Relaxed structures from a DFT study of an O vacancy near the interface of amorphous Al2O3 on amorphous InGaZnO4

They can include metastable forms and reference structures, such as a clean host or a free molecule. Learned potentials proposed many of the starting structures, and made any amorphous part.

A reaction's end (Al52Ga20H2In20O157Zn20, charge +2), relaxed in r2SCAN:
271
Lattice="11 0 0 0 11 0 0 0 25.6374" pbc="T T T"
O 7.567 9.488 0.228
O 0.276 9.926 0.244
Ga 8.304 3.763 0.308
In 2.581 3.963 0.496
Zn 6.96 0.264 0.702
Zn 3.545 0.56 0.69
O 5.697 7.191 0.651
In 9.408 9.105 1.041
Ga 5.695 5.309 1.065
O 8.978 5.34 1.087
In 3.579 7.525 1.08
O 5.843 3.243 1.173
In 10.955 6.157 1.179
O 1.396 7.733 1.151
O 3.842 5.391 1.35
O 9.087 2.676 1.609
Zn 10.99 2.913 1.633
O 3.328 9.841 1.613
O 0.411 0.986 1.744
O 3.076 2.222 1.661
Zn 1.452 9.663 1.846
O 0.928 4.483 2.209
O 5.812 0.307 2.376
O 8.76 10.64 2.44
O 9.623 7.573 2.537
Ga 5.765 2.145 2.573
O 6.391 5.585 2.857
Zn 8.437 5.845 2.922
Ga 10.333 0.341 3.063
O 4.286 7.732 3.091
Ga 2.815 2.061 3.453
Zn 8.831 2.92 3.494
O 0.366 9.767 3.496
In 4.25 9.92 3.498
O 1.006 6.744 3.73
O 7.133 2.141 3.823
O 4.569 2.728 3.893
Zn 4.938 4.744 3.916
Ga 1.313 4.904 3.991
Ga 10.702 8.025 3.975
In 7.335 10.962 4.106
O 2.905 0.413 4.207
Zn 2.832 7.164 4.236
O 9.347 4.587 4.255
In 6.016 7.362 4.267
O 1.641 3.043 4.436
O 10.098 1.514 4.471
O 5.984 9.435 4.522
O 3.18 5.242 4.581
O 7.915 6.949 4.968
Zn 1.568 10.241 5.013
O 2.911 8.872 5.107
O 8.728 10.094 5.438
Ga 5.695 2.489 5.483
O 6.116 4.305 5.508
Zn 0.115 3.021 5.691
O 10.634 8.195 5.788
O 0.832 4.954 5.928
In 8.232 5.049 5.916
O 6.612 0.994 5.964
O 5.059 6.871 6.118
In 9.746 0.58 6.41
In 2.792 4.12 6.398
In 8.626 8.274 6.545
O 4.13 2.399 6.614
Zn 0.243 6.582 6.724
O 0.816 10.826 6.726
In 3.86 8.337 6.883
Zn 2.71 0.992 7.073
O 9.749 2.645 7.054
O 1.512 2.639 7.296
Zn 5.616 5.411 7.315
O 4.129 10.444 7.271
O 9.348 6.348 7.375
O 1.721 7.725 7.586
In 6.321 10.838 7.613
O 7.391 4.437 7.735
O 7.038 8.852 7.782
Ga 0.8 9.335 7.848
O 8.415 0.447 8.081
O 3.981 4.563 8.113
In 8.029 2.559 8.403
Ga 4.368 2.724 8.579
O 10.123 9.1 8.642
O 6.04 1.909 8.697
In 0.175 3.089 8.83
Zn 8.406 5.588 8.98
O 4.18 8.347 8.999
O 3.299 1.183 9.116
O 5.987 6.128 9.242
Ga 3.853 10.253 9.165
O 1.941 9.814 9.318
Zn 2.274 7.7 9.534
O 9.309 3.835 9.632
In 6.291 8.185 9.619
O 10.915 1.2 9.681
O 5.674 10.375 9.768
In 9.367 10.885 9.866
Zn 1.64 0.56 10.12
Ga 4.698 5.284 10.236
O 8.335 7.119 10.227
Ga 10.009 7.937 10.151
O 4.407 3.441 10.415
O 1.361 3.888 10.417
O 0.553 7.027 10.401
Zn 6.094 1.181 10.542
O 8.049 1.389 10.591
O 3.243 6.446 10.694
Ga 2.832 3.026 11.335
O 9.787 9.42 11.316
In 8.868 2.966 11.575
H 0.342 3.431 11.593
In 1.49 5.67 11.722
O 2.164 1.381 11.762
O 3.395 9.31 11.844
Zn 7.499 6.366 11.948
O 5.444 5.895 11.961
Ga 4.281 7.499 11.964
O 5.927 8.473 11.973
O 5.233 1.189 12.236
O 10.742 3.213 12.362
O 8.154 4.653 12.445
Zn 4.974 10.305 12.425
O 2.83 4.278 12.662
H 10.362 0.754 12.908
Ga 0.936 1.106 13.103
Ga 9.807 8.9 13.09
O 8.309 7.761 13.222
Ga 2.291 9.024 13.331
Zn 4.473 4.851 13.422
O 3.218 7.233 13.429
O 0.538 8.166 13.384
O 0.39 5.499 13.507
O 7.917 2.092 13.606
Ga 6.021 1.942 13.676
Ga 6.709 8.444 13.802
O 5.974 3.749 13.97
O 1.584 10.639 13.958
Al 0.058 3.881 14.126
Al 7.787 4.076 14.072
O 6.253 10.197 14.086
O 1.015 2.41 14.339
Al 0.577 6.845 14.602
O 9.54 9.95 14.571
In 9.289 1.049 14.912
O 9.418 3.69 14.865
O 7.485 5.57 15.045
O 3.156 9.13 15.081
O 5.752 7.589 15.22
O 4.178 5.644 15.323
Al 3.646 7.422 15.301
O 5.384 1.446 15.38
O 1.966 6.659 15.617
O 10.189 7.181 15.603
Al 2.021 10.344 15.714
Al 6.173 10.899 15.71
O 3.105 3.351 15.826
Al 5.862 5.699 15.862
O 0.677 4.217 15.977
Al 9.866 8.942 16.033
Al 1.452 2.462 16.088
Al 2.48 4.988 16.066
Al 8.616 6.479 16.117
O 7.824 0.262 16.255
O 2.286 0.943 16.312
O 8.21 8.269 16.343
Al 4.631 2.735 16.43
O 0.488 9.611 16.384
O 10.555 1.83 16.478
Al 9.822 3.525 16.7
O 5.776 4.091 16.78
O 5.517 9.711 16.811
Al 6.553 8.229 16.953
O 8.088 2.74 17.243
O 8.937 5.086 17.195
O 3.945 7.587 17.279
O 6.722 6.403 17.354
Al 7.305 4.252 17.649
O 2.733 10.09 17.66
Al 7.901 1.097 17.826
O 2.507 5.171 17.832
O 4.315 1.904 17.935
Al 4.188 9.23 17.867
O 1.552 2.557 18.043
Al 0.983 9.54 18.11
Al 2.65 1.012 18.155
Al 2.743 6.818 18.365
O 10.334 3.472 18.503
O 1.386 7.897 18.56
O 10.211 9.064 18.602
O 6.48 0.488 18.66
Al 10.907 1.751 18.671
Al 1.179 4.266 18.684
O 6.774 8.485 18.726
O 0.907 0.184 18.827
O 9.345 0.771 18.77
O 0.134 5.703 18.906
Al 9.473 5.011 19.241
Al 7.225 6.769 19.166
O 7.486 4.704 19.341
O 8.962 6.798 19.317
Al 10.714 7.4 19.293
Al 5.118 1.474 19.493
O 4.556 9.293 19.639
Al 9.482 10.262 19.689
Al 6.383 9.932 19.824
O 3.348 0.835 19.885
O 3.472 6.696 19.965
O 5.96 6.357 20.34
O 0.471 1.9 20.45
O 1.905 4.211 20.364
O 5.997 2.768 20.46
O 7.994 10.163 20.538
Al 0.989 0.179 20.733
Al 6.157 4.593 20.801
Al 4.856 7.726 20.766
O 2.061 9.728 20.846
O 5.566 0.314 20.895
O 9.783 4.682 20.965
O 0.113 7.447 21.02
Al 3.76 10.42 20.973
Al 2.962 5.448 21.095
O 10.455 10.364 21.103
Al 1.31 2.974 21.505
O 6.217 8.744 21.465
O 4.397 4.55 21.648
Al 6.604 1.63 21.836
Al 0.069 5.761 21.845
Al 1.662 8.157 21.792
O 3.623 8.251 22.009
O 1.842 6.27 22.179
Al 7.592 9.597 22.167
O 8.267 2.326 22.262
O 7.193 4.845 22.306
Al 8.867 4.174 22.405
O 1.013 0.466 22.541
O 2.711 2.439 22.511
O 0.466 3.975 22.655
O 3.87 10.914 22.778
Al 4.155 3.354 22.932
Al 10.614 10.239 22.891
O 6.988 0.089 23.026
O 9.071 9.071 23.011
O 5.615 2.375 23.141
O 9.797 5.925 23.116
Al 2.48 0.844 23.323
O 0.774 8.855 23.286
O 5.03 6.44 23.585
Al 4.15 7.911 23.642
Al 6.584 5.762 23.707
Al 9.289 7.454 23.779
Al 5.351 10.831 23.768
Al 8.709 1.718 23.886
O 10.008 0.535 24.198
O 9.319 3.537 24.21
O 7.584 7.166 24.198
Al 0.102 3.954 24.345
O 5.364 9.121 24.256
O 4.07 3.483 24.696
O 2.833 8.049 24.775
O 2.149 0.542 24.982
Al 5.72 2.643 25.03
Al 1.05 8.401 25.025
O 6.702 4.614 25.097
O 7.507 1.955 25.195
O 1.002 5.164 25.234
O 10.276 7.668 25.244
Al 6.563 8.225 25.205
O 5.201 0.813 25.257
O 0.593 2.593 25.353
Al 0.444 0.76 25.508

A reaction's end (Al52Ga20H2In20O157Zn20, charge +2), relaxed in r2SCAN:
271
Lattice="11 0 0 0 11 0 0 0 25.6374" pbc="T T T"
O 7.56 9.489 0.23
Ga 8.291 3.765 0.311
O 0.27 9.931 0.252
In 2.571 3.961 0.501
O 5.682 7.197 0.649
Zn 6.953 0.267 0.688
Zn 3.544 0.55 0.687
In 9.402 9.103 1.045
Ga 5.688 5.313 1.06
O 8.964 5.343 1.088
In 3.566 7.521 1.087
O 5.85 3.248 1.168
In 10.944 6.157 1.172
O 1.387 7.734 1.152
O 3.836 5.389 1.349
O 9.085 2.674 1.603
Zn 10.987 2.917 1.643
O 3.326 9.842 1.627
O 0.418 0.992 1.75
O 3.093 2.213 1.656
Zn 1.451 9.657 1.85
O 0.924 4.494 2.197
O 5.817 0.303 2.367
O 8.772 10.637 2.438
O 9.635 7.568 2.536
Ga 5.761 2.138 2.558
O 6.385 5.587 2.849
Zn 8.435 5.846 2.929
Ga 10.346 0.33 3.065
O 4.271 7.728 3.099
Ga 2.829 2.041 3.446
Zn 8.832 2.914 3.488
O 0.378 9.759 3.506
In 4.247 9.909 3.513
O 1.024 6.738 3.744
O 7.131 2.14 3.814
O 4.578 2.72 3.887
Zn 4.945 4.732 3.911
Ga 1.321 4.899 3.986
Ga 10.712 8.013 3.978
In 7.345 10.948 4.091
O 2.913 0.406 4.242
O 9.36 4.577 4.245
Zn 2.844 7.153 4.274
In 6.012 7.352 4.261
O 1.635 3.038 4.377
O 10.094 1.5 4.468
O 5.996 9.422 4.502
O 3.19 5.226 4.586
O 7.918 6.935 4.946
Zn 1.571 10.213 5.037
O 2.926 8.857 5.152
O 8.743 10.068 5.415
Ga 5.755 2.477 5.45
O 6.151 4.301 5.487
Zn 0.134 2.969 5.645
O 10.644 8.167 5.79
O 6.641 0.962 5.943
O 0.844 4.92 5.939
In 8.248 5.04 5.909
O 5.067 6.867 6.118
In 9.762 0.54 6.405
In 2.81 4.085 6.39
In 8.624 8.26 6.526
O 4.199 2.384 6.591
Zn 0.251 6.555 6.726
O 0.801 10.769 6.743
In 3.862 8.302 6.934
Zn 2.797 0.956 7.035
O 9.786 2.603 7.042
O 1.547 2.531 7.171
Zn 5.643 5.402 7.295
O 4.157 10.415 7.306
O 9.339 6.351 7.356
O 1.724 7.683 7.636
In 6.345 10.836 7.618
O 7.409 4.416 7.733
O 7.049 8.851 7.785
Ga 0.82 9.304 7.886
O 8.447 0.426 8.087
O 4.019 4.545 8.076
In 8.096 2.562 8.416
Ga 4.458 2.715 8.525
O 6.109 1.858 8.659
In 0.256 3.05 8.741
O 10.144 9.083 8.681
Zn 8.408 5.61 8.96
O 4.184 8.323 9.048
O 3.344 1.199 9.104
O 6.009 6.138 9.216
Ga 3.875 10.23 9.207
O 1.961 9.797 9.344
O 9.435 3.914 9.536
Zn 2.246 7.597 9.593
In 6.309 8.184 9.63
O 10.945 1.221 9.723
O 5.696 10.373 9.826
In 9.392 10.893 9.865
O 1.665 3.882 10.035
Zn 1.665 0.564 10.081
Ga 4.712 5.303 10.205
O 8.32 7.119 10.244
Ga 10.007 7.915 10.177
O 4.61 3.436 10.357
O 0.494 6.917 10.437
Zn 6.189 1.239 10.541
O 8.154 1.519 10.573
O 3.203 6.351 10.735
Ga 2.963 3.04 11.106
O 9.783 9.425 11.327
In 9.128 3.105 11.483
In 1.217 5.275 11.612
O 2.43 1.369 11.669
O 3.402 9.302 11.831
O 5.435 5.869 11.961
Zn 7.474 6.352 11.959
Ga 4.239 7.444 11.957
O 5.916 8.426 11.983
O 5.314 1.155 12.223
H 10.585 1.122 12.267
O 10.932 3.419 12.308
Zn 5.043 10.27 12.314
O 8.176 4.644 12.427
H 10.528 0.43 12.556
O 2.815 4.109 12.593
Ga 9.797 8.904 13.1
Ga 1.66 1.325 13.248
O 8.307 7.77 13.246
Ga 2.327 9.019 13.332
Zn 4.423 4.796 13.379
O 0.548 8.248 13.432
O 3.261 7.272 13.481
O 0.447 5.536 13.569
Ga 6.066 1.914 13.674
O 7.951 2.074 13.664
Ga 6.686 8.435 13.806
O 5.97 3.728 13.939
O 1.622 10.69 13.939
Al 7.785 4.052 14.044
Al 0.01 3.902 14.071
O 6.264 10.19 14.095
O 0.802 2.313 14.409
O 9.566 10.061 14.528
Al 0.61 6.899 14.61
O 9.408 3.703 14.891
In 9.26 1.135 15.04
O 7.475 5.565 15.02
O 3.128 9.144 15.11
O 5.733 7.582 15.231
O 4.159 5.626 15.307
Al 3.653 7.429 15.312
O 5.366 1.439 15.371
O 10.18 7.232 15.573
O 1.967 6.685 15.663
Al 2.006 10.345 15.747
Al 6.166 10.896 15.714
O 3.063 3.337 15.786
Al 5.848 5.693 15.834
O 0.66 4.214 15.993
Al 9.837 8.991 15.984
Al 2.466 4.996 16.061
Al 8.612 6.5 16.072
Al 1.393 2.484 16.155
O 7.807 0.261 16.307
O 2.252 0.966 16.3
O 8.186 8.295 16.305
Al 4.609 2.739 16.412
O 0.451 9.65 16.389
O 10.541 1.863 16.585
Al 9.831 3.587 16.722
O 5.762 4.09 16.762
O 5.498 9.715 16.812
Al 6.532 8.227 16.949
O 8.934 5.129 17.184
O 8.08 2.766 17.253
O 6.713 6.399 17.342
O 3.941 7.595 17.289
Al 7.293 4.291 17.633
O 2.71 10.11 17.653
O 2.501 5.171 17.832
Al 7.869 1.13 17.863
O 4.29 1.918 17.927
Al 4.167 9.242 17.866
O 1.547 2.578 18.066
Al 0.95 9.559 18.121
Al 2.631 1.028 18.165
Al 2.722 6.827 18.357
O 10.326 3.513 18.527
O 1.373 7.919 18.555
O 10.199 9.089 18.632
O 6.447 0.502 18.669
Al 10.875 1.776 18.678
Al 1.169 4.29 18.703
O 6.76 8.491 18.719
O 0.888 0.207 18.829
O 9.314 0.801 18.805
O 0.129 5.732 18.918
Al 7.213 6.777 19.163
O 7.479 4.723 19.334
Al 9.462 5.039 19.258
O 8.949 6.819 19.334
Al 10.701 7.425 19.306
Al 5.094 1.489 19.495
O 4.536 9.306 19.637
Al 9.46 10.284 19.707
Al 6.361 9.939 19.826
O 3.333 0.85 19.885
O 3.448 6.709 19.964
O 5.941 6.366 20.332
O 1.893 4.226 20.376
O 0.454 1.918 20.456
O 5.986 2.78 20.456
O 7.969 10.173 20.543
Al 0.969 0.198 20.741
Al 6.144 4.604 20.798
Al 4.836 7.734 20.762
O 2.043 9.746 20.848
O 5.544 0.326 20.901
O 9.774 4.7 20.976
O 0.103 7.464 21.031
Al 3.744 10.433 20.977
Al 2.95 5.464 21.102
O 10.435 10.386 21.117
Al 1.298 2.986 21.513
O 6.199 8.751 21.461
O 4.385 4.561 21.648
Al 6.593 1.638 21.836
Al 1.651 8.173 21.798
Al 0.06 5.776 21.857
O 3.607 8.266 22.009
O 1.831 6.285 22.189
Al 7.575 9.602 22.17
O 8.256 2.336 22.263
O 7.181 4.857 22.302
Al 8.856 4.187 22.412
O 1 0.484 22.547
O 2.701 2.45 22.513
O 0.455 3.987 22.661
O 3.854 10.922 22.78
Al 4.145 3.365 22.933
Al 10.601 10.253 22.901
O 6.973 0.096 23.024
O 9.056 9.08 23.013
O 5.605 2.386 23.138
O 9.783 5.935 23.122
Al 2.469 0.855 23.328
O 0.765 8.871 23.292
O 5.016 6.45 23.577
Al 4.138 7.921 23.642
Al 6.57 5.771 23.703
Al 9.274 7.463 23.782
Al 5.338 10.838 23.764
Al 8.704 1.728 23.886
O 9.999 0.542 24.206
O 9.312 3.543 24.212
O 7.569 7.175 24.197
O 5.355 9.129 24.254
Al 0.095 3.957 24.35
O 4.061 3.49 24.697
O 2.825 8.059 24.78
O 2.143 0.543 24.986
Al 5.712 2.65 25.026
Al 1.042 8.409 25.028
O 6.691 4.621 25.09
O 7.498 1.961 25.19
O 0.996 5.17 25.23
O 10.267 7.675 25.243
Al 6.551 8.232 25.207
O 5.193 0.82 25.252
O 0.591 2.598 25.357
Al 0.44 0.764 25.517

A reaction's end (Al52Ga20H2In20O157Zn20, charge +2), relaxed in r2SCAN:
271
Lattice="11 0 0 0 11 0 0 0 25.6374" pbc="T T T"
O 7.569 9.493 0.233
Ga 8.299 3.769 0.318
O 0.279 9.934 0.253
In 2.579 3.963 0.506
Zn 6.961 0.272 0.694
Zn 3.552 0.555 0.691
O 5.693 7.196 0.651
Ga 5.695 5.314 1.071
O 8.974 5.346 1.095
In 3.575 7.524 1.087
In 9.41 9.106 1.051
O 5.857 3.248 1.176
In 10.954 6.159 1.18
O 1.395 7.737 1.154
O 3.842 5.393 1.35
O 9.091 2.677 1.61
Zn 10.993 2.917 1.646
O 3.338 9.84 1.62
O 3.1 2.217 1.66
O 0.424 0.993 1.753
Zn 1.462 9.661 1.85
O 0.936 4.49 2.202
O 5.827 0.307 2.371
O 8.781 10.638 2.445
O 9.642 7.569 2.541
Ga 5.776 2.142 2.571
O 6.393 5.583 2.86
Zn 8.445 5.844 2.938
Ga 10.355 0.332 3.073
O 4.288 7.724 3.098
Ga 2.838 2.045 3.45
Zn 8.845 2.911 3.499
O 0.387 9.759 3.504
In 4.263 9.907 3.506
O 1.03 6.732 3.742
O 7.143 2.138 3.826
O 4.587 2.718 3.9
Zn 4.957 4.731 3.932
Ga 1.33 4.891 3.994
Ga 10.724 8.013 3.979
In 7.356 10.95 4.103
O 2.926 0.403 4.225
O 9.365 4.578 4.253
Zn 2.852 7.148 4.261
In 6.024 7.351 4.273
O 1.641 3.03 4.39
O 10.104 1.5 4.478
O 6.008 9.421 4.503
O 3.198 5.222 4.596
O 7.928 6.93 4.963
Zn 1.589 10.22 5.027
O 2.934 8.856 5.134
O 8.752 10.072 5.43
Ga 5.745 2.472 5.476
O 6.152 4.294 5.512
Zn 0.146 2.97 5.672
O 10.654 8.166 5.791
O 0.854 4.918 5.94
In 8.257 5.033 5.922
O 6.64 0.961 5.955
O 5.07 6.854 6.124
In 9.77 0.546 6.421
In 2.818 4.09 6.41
In 8.642 8.259 6.54
O 4.19 2.387 6.618
Zn 0.261 6.551 6.725
O 0.82 10.779 6.731
In 3.865 8.3 6.918
Zn 2.782 0.957 7.055
O 9.789 2.609 7.06
O 1.552 2.55 7.207
Zn 5.648 5.392 7.315
O 4.159 10.412 7.289
O 9.361 6.339 7.371
O 1.735 7.683 7.61
In 6.354 10.826 7.622
O 7.423 4.41 7.748
O 7.048 8.833 7.775
Ga 0.816 9.301 7.858
O 8.45 0.418 8.099
O 4.018 4.539 8.119
In 8.093 2.546 8.431
Ga 4.434 2.699 8.574
O 10.137 9.07 8.644
O 6.099 1.866 8.678
In 0.26 3.041 8.786
Zn 8.444 5.568 8.974
O 4.186 8.318 9.038
O 3.349 1.163 9.126
O 5.978 6.117 9.229
Ga 3.882 10.223 9.184
O 1.959 9.773 9.325
O 9.423 3.868 9.594
Zn 2.242 7.633 9.57
In 6.304 8.162 9.613
O 10.98 1.173 9.672
O 5.706 10.356 9.799
In 9.41 10.89 9.886
Zn 1.698 0.517 10.13
O 1.635 3.865 10.121
Ga 9.989 7.89 10.125
Ga 4.665 5.274 10.193
O 8.307 7.085 10.231
O 4.537 3.412 10.408
O 0.494 6.924 10.398
Zn 6.178 1.195 10.541
O 8.134 1.475 10.577
O 3.188 6.378 10.724
Ga 2.918 2.984 11.233
O 9.73 9.369 11.287
In 9.076 3.028 11.54
In 1.298 5.363 11.603
O 2.255 1.36 11.77
O 3.351 9.332 11.838
Zn 7.456 6.319 11.94
Ga 4.231 7.455 11.944
O 5.423 5.877 11.951
O 5.872 8.456 11.983
O 5.284 1.166 12.216
H 10.446 0.617 12.449
O 10.917 3.25 12.364
O 8.213 4.643 12.443
Zn 4.978 10.294 12.357
O 2.8 4.183 12.623
Ga 0.736 1.474 12.772
Ga 9.741 8.876 13.055
O 8.265 7.759 13.239
Ga 2.276 9.007 13.312
Zn 4.43 4.808 13.384
O 0.509 8.207 13.385
O 0.363 5.5 13.506
O 3.236 7.276 13.457
O 7.948 2.084 13.633
Ga 6.053 1.923 13.661
Ga 6.647 8.44 13.784
O 5.971 3.736 13.931
O 1.388 10.657 13.977
Al 0.009 3.877 14.128
Al 7.779 4.064 14.054
O 6.271 10.204 14.087
H 0.452 10.399 14.101
O 0.699 2.221 14.431
O 9.672 10.043 14.514
Al 0.573 6.854 14.567
O 9.381 3.694 14.92
In 9.309 1.162 14.994
O 7.466 5.579 15.02
O 3.131 9.189 15.042
O 5.723 7.598 15.225
O 4.156 5.646 15.301
Al 3.638 7.446 15.289
O 5.396 1.454 15.375
O 1.95 6.684 15.607
O 10.177 7.212 15.567
Al 6.194 10.911 15.706
O 3.071 3.343 15.772
Al 5.841 5.712 15.837
Al 2.042 10.35 15.793
O 0.679 4.214 15.936
Al 2.469 4.999 16.038
Al 9.86 8.972 15.994
Al 1.41 2.462 16.097
Al 8.603 6.498 16.078
O 7.848 0.272 16.275
O 2.285 0.969 16.314
O 8.2 8.306 16.301
Al 4.612 2.746 16.401
O 0.474 9.637 16.398
O 10.531 1.859 16.627
Al 9.796 3.564 16.747
O 5.758 4.108 16.759
O 5.509 9.728 16.8
Al 6.547 8.245 16.94
O 8.924 5.128 17.191
O 8.068 2.77 17.275
O 6.715 6.419 17.336
O 3.921 7.614 17.262
Al 7.28 4.294 17.643
O 2.723 10.099 17.64
Al 7.89 1.121 17.849
O 2.488 5.188 17.808
O 4.307 1.938 17.926
Al 4.187 9.247 17.868
O 1.552 2.593 18.046
Al 0.961 9.562 18.135
Al 2.642 1.058 18.165
Al 2.725 6.834 18.352
O 10.329 3.522 18.532
O 1.377 7.921 18.564
O 10.207 9.094 18.631
O 6.462 0.499 18.655
Al 10.885 1.778 18.656
Al 1.172 4.294 18.696
O 6.76 8.501 18.713
O 0.907 0.213 18.824
O 9.322 0.8 18.811
O 0.13 5.738 18.916
Al 7.215 6.787 19.164
O 7.474 4.74 19.337
Al 9.464 5.047 19.259
O 8.951 6.83 19.33
Al 10.704 7.429 19.31
Al 5.114 1.498 19.487
O 4.542 9.312 19.636
Al 9.467 10.287 19.711
Al 6.37 9.947 19.827
O 3.349 0.859 19.876
O 3.46 6.71 19.953
O 5.947 6.378 20.337
O 0.467 1.925 20.445
O 1.901 4.232 20.367
O 5.999 2.787 20.456
O 7.978 10.17 20.545
Al 0.975 0.207 20.739
Al 6.15 4.613 20.804
Al 4.84 7.741 20.765
O 2.053 9.755 20.845
O 5.557 0.335 20.892
O 9.775 4.71 20.976
O 0.105 7.472 21.034
Al 3.754 10.448 20.972
Al 2.957 5.469 21.096
O 10.445 10.389 21.118
Al 1.305 2.993 21.507
O 6.2 8.761 21.461
O 4.391 4.566 21.646
Al 6.601 1.646 21.838
Al 1.656 8.18 21.799
Al 0.064 5.782 21.858
O 3.609 8.263 22.011
O 1.837 6.288 22.181
Al 7.58 9.605 22.174
O 8.264 2.341 22.267
O 7.188 4.863 22.306
Al 8.863 4.194 22.416
O 1.008 0.493 22.546
O 2.708 2.457 22.51
O 0.46 3.991 22.658
O 3.864 10.93 22.776
Al 4.152 3.373 22.935
Al 10.609 10.259 22.903
O 6.976 0.099 23.022
O 9.062 9.085 23.015
O 5.613 2.395 23.139
O 9.79 5.941 23.125
Al 2.477 0.863 23.327
O 0.773 8.878 23.293
O 5.023 6.45 23.577
Al 4.144 7.921 23.644
Al 6.577 5.774 23.711
Al 9.281 7.469 23.787
Al 5.344 10.841 23.767
Al 8.714 1.736 23.891
O 10.007 0.546 24.207
O 9.32 3.549 24.216
O 7.576 7.18 24.2
O 5.361 9.131 24.256
Al 0.104 3.96 24.351
O 4.068 3.493 24.699
O 2.831 8.058 24.779
O 2.152 0.548 24.985
Al 5.72 2.655 25.031
Al 1.049 8.411 25.03
O 6.699 4.623 25.097
O 7.507 1.964 25.193
O 1.003 5.173 25.233
O 10.274 7.679 25.246
Al 6.558 8.236 25.212
O 5.2 0.824 25.253
O 0.598 2.6 25.358
Al 0.45 0.767 25.52
